Relaxed structures from a DFT study of the threading screw (c-type) dislocation in GaN (P63mc)

They can include metastable forms and reference structures, such as a clean host or a free molecule. Learned potentials proposed many of the starting structures, and made any amorphous part.

A clean dipole's atoms and cell (168 Ga and 168 N atoms), relaxed in r2SCAN:
336
Lattice="17.5891 -19.2494 2.5916 20.6229 19.2494 -2.592 0 0 5.1837" pbc="T T T"
N 16.955 10.531 -1.375
N 23.306 10.565 -1.367
N 15.365 13.296 -1.404
N 20.13 10.548 -1.293
N 24.895 13.334 -1.347
N 18.536 13.306 -1.222
N 21.714 13.32 -1.207
Ga 13.742 8.691 -0.952
Ga 26.514 8.723 -0.971
N 20.107 16.075 -0.983
N 23.288 16.088 -1.029
Ga 24.907 5.994 -0.766
Ga 15.336 11.444 -0.826
Ga 24.921 11.476 -0.798
Ga 15.336 5.94 -0.712
Ga 16.932 8.695 -0.729
Ga 20.127 8.711 -0.655
Ga 23.32 8.728 -0.737
Ga 18.527 11.451 -0.658
Ga 21.723 11.465 -0.65
Ga 18.533 5.958 -0.57
Ga 21.725 5.974 -0.584
Ga 16.926 14.196 -0.592
Ga 23.315 14.215 -0.556
Ga 20.119 14.204 -0.498
Ga 16.947 3.206 -0.394
Ga 23.318 3.239 -0.43
Ga 20.138 3.221 -0.347
Ga 18.507 16.945 -0.27
Ga 21.696 16.955 -0.263
N 4.244 3.235 -0.217
Ga 18.571 0.467 -0.06
Ga 21.744 0.481 -0.053
N 32.818 3.213 -0.062
N 7.483 3.203 0.08
Ga 23.388 -2.26 0.338
Ga 2.628 2.287 0.266
Ga 34.459 2.261 0.338
Ga 13.818 -2.282 0.406
Ga 5.818 2.283 0.406
N 31.22 5.954 0.383
N 28.261 -3.181 0.523
N 29.587 3.182 0.523
N 9.046 5.937 0.484
Ga 26.574 -2.237 0.586
Ga 31.274 2.238 0.586
N 29.646 8.724 0.644
N 10.612 8.699 0.669
N 29.79 -5.954 0.827
Ga 24.985 -5.01 0.771
N 8.931 -3.158 0.771
N 10.705 3.16 0.771
Ga 32.863 5.011 0.771
N 28.057 5.955 0.827
N 7.432 -5.924 0.929
Ga 12.242 -5.015 0.87
Ga 10.607 -2.247 0.858
Ga 9.029 2.248 0.859
Ga 7.394 5.016 0.871
N 12.204 5.925 0.929
N 13.78 8.689 1.004
N 26.478 8.727 0.985
Ga 10.655 -7.768 1.129
Ga 26.572 -7.777 1.081
Ga 8.981 7.77 1.129
N 15.375 11.442 1.128
Ga 28.147 -5 1.206
N 31.358 -3.169 1.214
N 26.489 3.17 1.214
Ga 29.701 5.001 1.206
N 15.364 5.916 1.244
N 24.893 5.955 1.188
N 16.953 8.685 1.225
N 23.304 8.72 1.216
N 24.891 11.493 1.158
N 20.129 8.702 1.299
N 18.542 11.457 1.295
N 21.715 11.474 1.303
Ga 9.068 -4.984 1.358
N 5.839 -3.132 1.365
N 13.797 3.134 1.365
Ga 10.568 4.985 1.358
N 18.545 5.93 1.385
N 21.723 5.945 1.37
N 16.964 14.214 1.361
N 23.299 14.244 1.398
Ga 7.484 -7.769 1.502
Ga 29.741 -7.791 1.452
N 34.517 -3.177 1.527
N 23.33 3.178 1.527
Ga 12.152 7.77 1.502
Ga 28.107 7.792 1.452
N 20.127 14.226 1.456
N 29.595 -0.307 1.614
N 28.253 0.309 1.613
N 16.97 3.162 1.563
N 20.151 3.175 1.609
Ga 13.745 10.527 1.621
Ga 26.516 10.559 1.639
Ga 31.326 -5.046 1.711
Ga 29.718 -2.259 1.681
Ga 28.129 2.26 1.681
Ga 26.522 5.047 1.711
N 18.539 16.979 1.683
N 21.705 16.99 1.691
Ga 5.892 -5.016 1.811
N 7.307 -0.29 1.834
N 12.328 0.291 1.834
Ga 13.744 5.017 1.811
Ga 15.338 7.775 1.794
Ga 24.923 7.806 1.766
Ga 15.352 13.257 1.826
N 1.035 -0.413 1.896
N 4.196 -0.39 1.868
N 32.856 -0.399 1.865
N 36.064 -0.419 1.905
N 15.44 0.391 1.868
N 18.601 0.414 1.896
N 21.784 0.42 1.905
N 24.992 0.4 1.865
Ga 18.536 7.786 1.942
Ga 21.731 7.8 1.934
Ga 16.938 10.522 1.855
Ga 20.132 10.539 1.937
Ga 23.327 10.555 1.863
Ga 24.922 13.311 1.879
Ga 7.418 -2.214 1.963
Ga 12.217 2.215 1.963
Ga 16.943 5.036 2.036
Ga 23.333 5.054 2
Ga 18.534 13.276 2.008
Ga 21.725 13.293 2.022
Ga 20.14 5.047 2.094
Ga 4.258 -2.281 2.242
N 17.021 -2.343 2.221
N 20.214 -2.33 2.213
Ga 32.903 -2.304 2.179
N 2.615 2.345 2.221
Ga 15.377 2.282 2.242
Ga 24.944 2.305 2.179
Ga 20.12 16.03 2.245
Ga 23.312 16.044 2.197
N 15.412 -16.026 2.339
N 18.62 -16.02 2.295
N 23.419 -2.327 2.297
Ga 18.562 2.296 2.329
Ga 21.752 2.305 2.321
N 34.429 2.328 2.297
N 13.841 -2.374 2.358
N 5.795 2.375 2.358
N 17.007 -13.287 2.521
N 20.217 -13.281 2.536
N 15.421 -5.086 2.544
N 18.617 -5.074 2.451
N 21.818 -5.064 2.508
N 18.612 -10.547 2.609
N 17.013 -7.815 2.612
N 20.217 -7.806 2.604
N 26.65 -2.362 2.567
Ga 17.021 -0.458 2.633
Ga 26.593 -0.453 2.649
Ga 20.193 -0.447 2.643
Ga 37.655 0.448 2.643
Ga 2.615 0.459 2.634
Ga 31.255 0.454 2.649
N 31.198 2.363 2.567
N 13.796 -13.291 2.661
N 23.431 -13.288 2.716
N 15.405 -10.552 2.681
N 21.82 -10.543 2.69
N 23.42 -7.799 2.749
N 25.017 -5.051 2.727
Ga 13.885 -0.47 2.662
Ga 23.384 -0.433 2.664
Ga 34.464 0.434 2.663
Ga 5.75 0.471 2.662
N 32.831 5.052 2.727
Ga 17.026 -16.969 2.848
N 13.813 -7.815 2.776
N 12.231 -5.088 2.824
N 10.677 -2.406 2.82
N 8.959 2.407 2.82
N 7.404 5.089 2.824
N 12.202 -10.539 2.902
N 25.024 -10.545 2.921
Ga 18.62 -3.202 2.931
Ga 10.818 -0.51 2.868
Ga 8.818 0.511 2.868
N 26.613 -7.784 3.038
Ga 15.446 -3.214 3.009
Ga 21.808 -3.188 2.974
Ga 4.19 3.215 3.01
Ga 15.422 -14.224 3.145
Ga 18.612 -14.215 3.089
N 10.612 -7.769 3.086
N 9.024 7.77 3.086
Ga 21.799 -14.212 3.182
Ga 17.018 -11.467 3.243
Ga 18.617 -8.709 3.247
Ga 17.03 -5.96 3.173
Ga 20.213 -5.949 3.158
N 28.222 -5.026 3.168
Ga 25.006 -3.165 3.16
Ga 32.841 3.166 3.16
N 29.626 5.027 3.168
Ga 20.206 -11.459 3.251
Ga 15.431 -8.718 3.328
Ga 21.802 -8.701 3.319
Ga 23.397 -5.939 3.295
N 9.013 -4.984 3.32
Ga 12.294 -3.23 3.298
Ga 7.341 3.231 3.299
N 10.623 4.985 3.32
Ga 13.83 -11.47 3.386
Ga 23.391 -11.461 3.414
N 29.788 -7.791 3.409
Ga 13.852 -5.97 3.351
N 28.059 7.792 3.409
Ga 24.984 -8.703 3.537
N 7.438 -7.75 3.459
N 12.197 7.751 3.459
Ga 12.241 -8.705 3.557
Ga 26.57 -5.934 3.608
N 29.933 -2.318 3.624
N 27.915 2.318 3.625
Ga 31.278 5.935 3.608
N 13.781 10.524 3.576
N 26.479 10.561 3.595
Ga 10.653 -11.471 3.673
Ga 10.66 -5.931 3.708
N 31.406 -5.06 3.663
N 26.442 5.061 3.663
Ga 8.976 5.932 3.708
N 15.368 7.758 3.75
N 24.883 7.808 3.72
N 5.848 -4.977 3.769
Ga 28.221 -3.197 3.758
Ga 29.627 3.198 3.758
N 13.787 4.979 3.769
Ga 9.069 -8.695 3.896
Ga 28.154 -8.712 3.871
N 7.418 -2.172 3.91
N 12.218 2.173 3.91
N 18.544 7.776 3.895
N 21.717 7.793 3.887
Ga 10.567 8.696 3.896
Ga 29.694 8.713 3.871
Ga 9.08 -3.159 3.973
Ga 10.556 3.16 3.973
N 16.96 5.007 3.99
N 20.132 5.024 4.047
N 23.295 5.037 3.953
Ga 29.749 -5.965 4.055
N 32.989 -2.277 4.13
N 24.859 2.278 4.13
Ga 28.099 5.966 4.055
Ga 7.486 -5.928 4.157
N 4.259 -2.239 4.196
N 15.377 2.24 4.196
Ga 12.15 5.929 4.157
N 18.554 2.26 4.283
N 21.72 2.271 4.275
Ga 31.375 -3.28 4.448
Ga 26.473 3.281 4.448
Ga 5.902 -3.184 4.587
N 13.777 -0.513 4.611
N 16.982 -0.495 4.587
N 20.164 -0.486 4.596
N 23.321 -0.481 4.617
N 26.418 -0.474 4.61
N 2.654 0.496 4.587
N 5.859 0.514 4.611
N 31.429 0.475 4.61
N 34.527 0.482 4.617
N 37.684 0.487 4.596
Ga 13.734 3.185 4.587
Ga 29.867 -0.609 4.658
Ga 27.98 0.609 4.659
N 17.011 -16.918 4.805
Ga 34.53 -3.238 4.754
N 18.604 -3.228 4.886
N 21.813 -3.222 4.931
N 18.607 -14.174 5.043
N 15.392 -3.234 4.966
N 10.421 -0.426 5.006
N 9.215 0.427 5.006
N 15.407 -14.184 5.1
N 21.803 -14.162 5.136
N 17.008 -5.967 5.127
N 20.218 -5.961 5.112
N 25.03 -3.212 5.121
Ga 1.065 -0.466 5.124
Ga 4.254 -0.459 5.098
Ga 32.954 -0.51 5.083
Ga 36.104 -0.48 5.131
Ga 7.469 -0.447 5.073
Ga 12.167 0.448 5.073
Ga 15.382 0.46 5.098
Ga 24.894 0.512 5.083
N 17.008 -11.442 5.196
N 20.212 -11.434 5.204
N 18.613 -8.701 5.201
N 13.805 -11.45 5.341
N 15.405 -8.706 5.282
N 21.82 -8.696 5.273
N 13.794 -5.961 5.308
N 23.429 -5.957 5.253
N 12.152 -3.202 5.263
N 23.412 -11.433 5.368
Ga 17.008 -2.286 5.449
Ga 20.199 -2.279 5.44
Ga 18.605 -16.046 5.523
N 12.201 -8.703 5.513
N 25.023 -8.709 5.494
Ga 15.416 -16.06 5.566
N 10.612 -11.465 5.63
N 26.628 -5.953 5.567
Ga 17.012 -13.3 5.75
N 10.59 -5.936 5.668
Ga 18.613 -5.033 5.681
Ga 21.803 -5.025 5.736
Ga 20.195 -13.288 5.765
Ga 18.608 -10.539 5.839
N 28.201 -8.723 5.828
Ga 17.019 -7.789 5.843
Ga 20.207 -7.781 5.834
Ga 15.426 -5.036 5.774
Ga 13.828 -13.31 5.887
Ga 23.372 -13.279 5.943
Ga 15.423 -10.547 5.91
Ga 21.794 -10.531 5.92
N 9.024 -8.698 5.853
Ga 13.833 -7.787 6.006
Ga 23.395 -7.778 5.978
Ga 12.241 -10.546 6.129
Ga 24.983 -10.544 6.148

A clean dipole's atoms and cell (168 Ga and 168 N atoms), relaxed in r2SCAN:
336
Lattice="17.4306 -19.324 2.5915 20.635 19.324 -2.5917 0 0 5.1837" pbc="T T T"
N 26.415 11.963 -1.491
N 16.955 11.953 -1.406
N 20.103 11.976 -1.275
N 23.266 11.982 -1.305
N 18.515 14.759 -1.169
Ga 13.747 10.111 -1.057
N 21.687 14.761 -1.114
Ga 15.327 7.354 -0.854
Ga 26.448 10.12 -0.9
Ga 15.337 12.86 -0.871
N 20.093 17.533 -0.855
Ga 24.864 7.36 -0.769
Ga 16.923 10.114 -0.793
Ga 18.505 7.353 -0.668
Ga 20.096 10.125 -0.674
Ga 23.275 10.13 -0.711
Ga 24.87 12.894 -0.699
Ga 16.9 4.59 -0.578
Ga 21.688 7.359 -0.638
Ga 18.505 12.89 -0.646
Ga 21.687 12.892 -0.593
Ga 20.094 4.598 -0.479
Ga 23.287 4.593 -0.535
Ga 16.902 15.646 -0.547
Ga 20.094 15.649 -0.408
Ga 23.285 15.65 -0.429
Ga 18.492 1.845 -0.24
Ga 21.691 1.845 -0.222
Ga 23.283 -0.902 0.132
Ga 1.057 0.906 0.093
Ga 4.251 0.906 0.098
Ga 35.929 0.906 0.131
N 9.064 2.025 0.092
N 7.427 4.666 0.114
Ga 13.698 -0.974 0.23
Ga 7.449 0.979 0.23
N 31.114 2.028 0.162
N 32.755 4.669 0.189
Ga 26.481 -0.975 0.289
Ga 32.731 0.979 0.289
N 9.025 7.388 0.397
Ga 15.327 -3.676 0.519
Ga 5.82 3.68 0.519
N 31.162 7.394 0.516
Ga 24.847 -3.676 0.575
Ga 34.365 3.68 0.575
N 10.632 4.658 0.598
N 29.66 -4.658 0.687
N 29.553 4.662 0.687
Ga 7.388 6.468 0.846
N 12.204 7.382 0.776
Ga 26.411 -6.461 0.938
Ga 12.191 -3.753 0.91
Ga 8.956 3.757 0.911
N 27.987 7.391 0.896
N 13.786 10.135 0.898
Ga 27.983 -3.753 0.988
Ga 31.229 3.757 0.988
N 7.355 -4.619 1.095
N 8.91 -1.935 1.081
Ga 10.628 -1.119 1.128
Ga 10.519 1.123 1.128
N 12.237 1.939 1.081
N 13.792 4.623 1.095
N 15.367 7.366 1.101
N 26.414 10.15 1.054
N 15.366 12.915 1.086
Ga 10.582 -6.468 1.226
N 32.817 -4.625 1.171
N 31.269 -1.937 1.15
Ga 29.551 -1.119 1.196
Ga 29.662 1.123 1.196
N 27.943 1.941 1.15
N 26.395 4.629 1.171
Ga 10.565 6.472 1.226
N 24.827 7.375 1.185
N 16.946 10.135 1.161
N 23.256 10.145 1.243
Ga 29.588 -6.467 1.335
Ga 29.624 6.472 1.335
N 18.516 7.347 1.287
N 21.679 7.352 1.317
N 20.099 10.134 1.281
N 18.521 12.918 1.309
N 24.844 12.925 1.256
Ga 8.988 -9.211 1.379
N 4.225 -4.56 1.379
N 16.922 4.564 1.379
N 23.267 4.569 1.422
Ga 12.159 9.216 1.379
N 21.681 12.916 1.361
N 16.936 15.703 1.412
N 20.095 4.567 1.478
Ga 28.035 9.217 1.535
Ga 13.745 11.967 1.534
N 20.1 15.685 1.547
N 23.269 15.686 1.526
Ga 7.403 -6.462 1.627
Ga 9 -3.747 1.556
Ga 31.174 -3.748 1.634
N 5.838 -1.778 1.593
N 34.339 -1.78 1.642
N 15.309 1.782 1.593
N 24.874 1.785 1.642
Ga 12.147 3.751 1.556
Ga 28.038 3.752 1.634
Ga 13.744 6.466 1.627
N 2.651 -1.79 1.719
N 18.496 1.794 1.719
N 21.689 1.796 1.737
Ga 26.445 6.468 1.721
Ga 15.334 9.208 1.692
Ga 26.455 11.974 1.738
Ga 24.859 9.214 1.799
Ga 16.918 11.968 1.823
Ga 16.912 6.434 1.893
Ga 23.277 6.438 1.945
Ga 18.507 9.199 1.881
Ga 21.686 9.204 1.918
Ga 23.277 11.975 1.924
Ga 5.842 -3.676 1.988
Ga 15.305 3.68 1.988
Ga 24.88 3.682 2.045
Ga 20.095 6.436 1.999
Ga 20.094 11.969 1.954
N 16.886 -0.965 2.058
N 20.09 -0.957 2.051
N 23.294 -0.965 2.091
N 1.057 0.962 2.051
N 4.261 0.97 2.058
N 35.919 0.969 2.091
Ga 18.495 14.735 2.057
Ga 21.688 14.73 2.113
N 13.663 -1 2.178
N 26.514 -0.999 2.236
Ga 7.455 -0.927 2.242
Ga 13.692 0.932 2.242
N 7.484 1.005 2.178
N 32.698 1.003 2.236
Ga 18.497 3.678 2.163
Ga 21.688 3.679 2.184
N 18.491 -3.701 2.342
Ga 32.723 -0.93 2.3
Ga 26.49 0.934 2.3
N 18.488 -14.713 2.41
N 21.685 -3.702 2.362
Ga 4.254 -0.927 2.431
Ga 16.893 0.931 2.431
Ga 20.091 17.483 2.37
N 15.295 -14.705 2.506
N 21.681 -14.706 2.463
N 20.085 -6.446 2.527
N 15.295 -3.702 2.474
N 24.879 -3.702 2.529
Ga 1.056 -0.926 2.473
Ga 35.924 -0.927 2.465
Ga 20.091 0.93 2.473
Ga 23.288 0.931 2.465
N 5.851 3.706 2.474
N 34.333 3.706 2.529
N 16.897 -11.957 2.6
N 20.083 -11.956 2.571
N 18.491 -9.201 2.608
N 21.674 -9.195 2.644
N 16.898 -6.447 2.579
N 23.274 -6.446 2.631
N 23.264 -11.939 2.699
N 15.309 -9.197 2.725
N 13.716 -11.936 2.783
N 24.861 -9.195 2.832
N 13.711 -6.444 2.799
Ga 18.491 -1.819 2.785
Ga 21.685 -1.819 2.803
Ga 2.655 1.823 2.785
N 7.436 6.449 2.799
N 26.46 -6.445 2.891
N 12.099 -3.68 2.86
N 28.073 -3.68 2.937
Ga 15.297 -1.805 2.866
Ga 24.88 -1.804 2.914
Ga 5.85 1.809 2.866
Ga 34.333 1.808 2.914
N 9.048 3.684 2.86
N 31.139 3.684 2.937
Ga 16.902 -15.661 2.998
Ga 20.079 -15.661 2.978
N 12.122 -9.187 2.988
Ga 20.085 -4.58 3.046
N 28.045 -9.191 3.143
Ga 16.909 -4.58 3.099
Ga 23.262 -4.578 3.141
Ga 18.494 -12.897 3.166
Ga 21.661 -12.89 3.217
Ga 20.079 -10.122 3.246
Ga 18.498 -7.351 3.208
Ga 21.666 -7.346 3.238
N 10.529 -6.422 3.183
N 10.618 6.426 3.183
Ga 15.325 -12.891 3.269
Ga 16.914 -10.126 3.283
N 8.945 -9.178 3.334
Ga 15.333 -7.354 3.338
N 29.639 -6.426 3.291
Ga 13.745 -4.587 3.345
Ga 12.135 -1.807 3.333
N 10.504 -0.733 3.266
N 29.673 -0.733 3.334
N 10.643 0.737 3.266
N 29.539 0.737 3.334
Ga 9.011 1.812 3.333
Ga 7.402 4.591 3.345
N 29.574 6.431 3.291
N 12.202 9.182 3.334
Ga 23.242 -10.111 3.364
Ga 24.834 -7.349 3.421
Ga 26.427 -4.585 3.42
Ga 28.042 -1.806 3.4
Ga 31.171 1.811 3.4
Ga 32.785 4.589 3.42
Ga 12.166 -12.858 3.53
Ga 13.748 -10.115 3.471
N 8.95 -3.607 3.521
N 12.197 3.611 3.521
N 27.996 9.193 3.489
N 13.795 11.937 3.488
Ga 26.415 -10.107 3.625
Ga 12.163 -7.355 3.627
N 7.368 -6.402 3.584
N 31.221 -3.61 3.598
N 27.992 3.614 3.599
N 13.779 6.406 3.584
Ga 8.984 7.359 3.627
N 15.368 9.178 3.646
Ga 28.005 -7.352 3.745
N 26.416 6.413 3.677
Ga 31.208 7.356 3.745
Ga 10.576 -10.11 3.78
Ga 10.582 -4.591 3.83
Ga 10.565 4.595 3.83
N 16.938 6.403 3.848
N 18.526 9.183 3.835
N 24.836 9.193 3.753
Ga 29.59 -4.591 3.918
N 5.802 -3.617 3.947
N 15.345 3.621 3.947
Ga 29.623 4.595 3.918
N 23.261 6.41 3.9
N 21.683 9.194 3.873
Ga 8.993 -7.355 4.006
N 24.847 3.625 4.003
N 20.101 6.412 3.953
Ga 12.154 7.359 4.006
N 18.513 3.642 4.118
N 21.682 3.644 4.138
Ga 28.037 7.361 4.126
N 7.383 -0.798 4.223
N 13.764 0.802 4.223
Ga 7.426 -4.587 4.324
Ga 9.012 -1.794 4.303
N 32.791 -0.8 4.281
N 26.422 0.804 4.281
Ga 12.135 1.798 4.303
Ga 13.721 4.591 4.324
Ga 32.747 -4.59 4.4
Ga 31.164 -1.796 4.371
N 1.053 -0.886 4.429
N 4.235 -0.877 4.388
N 35.937 -0.877 4.421
N 16.912 0.881 4.388
N 20.094 0.89 4.429
N 23.276 0.881 4.421
Ga 28.049 1.8 4.371
Ga 26.466 4.594 4.401
Ga 4.247 -4.586 4.605
N 18.49 -1.858 4.743
N 2.657 1.862 4.743
N 15.289 -1.882 4.827
N 21.693 -1.859 4.761
Ga 5.867 -1.825 4.814
Ga 15.28 1.829 4.814
N 5.858 1.887 4.827
N 20.087 -15.618 4.933
N 24.895 -1.883 4.876
Ga 2.655 -1.841 4.944
Ga 34.31 -1.826 4.864
Ga 24.902 1.83 4.864
N 34.318 1.888 4.876
N 16.893 -15.618 4.953
N 20.089 -4.606 5.002
N 18.493 -12.873 5.119
N 16.897 -4.614 5.055
N 23.282 -4.615 5.098
N 15.304 -12.874 5.223
N 21.679 -12.873 5.171
N 16.903 -10.125 5.236
N 20.086 -10.119 5.199
N 18.494 -7.364 5.162
N 21.681 -7.363 5.192
N 23.269 -10.123 5.317
N 15.314 -7.381 5.291
N 13.72 -4.662 5.297
N 12.083 -2.021 5.276
N 28.099 -2.024 5.345
Ga 16.896 -0.902 5.282
Ga 20.09 -0.902 5.276
Ga 16.893 -17.501 5.394
N 13.716 -10.125 5.424
N 24.861 -7.383 5.375
N 26.458 -4.665 5.373
N 12.117 -12.875 5.483
Ga 18.492 -14.74 5.638
N 26.455 -10.132 5.58
N 12.122 -7.384 5.581
Ga 18.498 -3.658 5.57
Ga 21.676 -3.659 5.59
Ga 15.316 -14.742 5.733
Ga 21.668 -14.74 5.69
N 10.532 -10.129 5.735
N 28.05 -7.39 5.7
Ga 16.912 -11.974 5.83
Ga 20.079 -11.969 5.8
Ga 18.498 -9.197 5.838
Ga 16.916 -6.43 5.809
Ga 20.084 -6.423 5.757
N 10.516 -4.654 5.782
Ga 23.244 -11.966 5.93
Ga 21.663 -9.194 5.875
Ga 23.252 -6.429 5.861
Ga 13.744 -11.971 6.013
Ga 15.335 -9.209 5.956
N 8.943 -7.378 5.96
Ga 13.758 -6.463 6.029
Ga 24.829 -9.205 6.063
Ga 12.163 -9.213 6.217
Ga 28.002 -9.21 6.372
N 16.884 -17.461 7.352
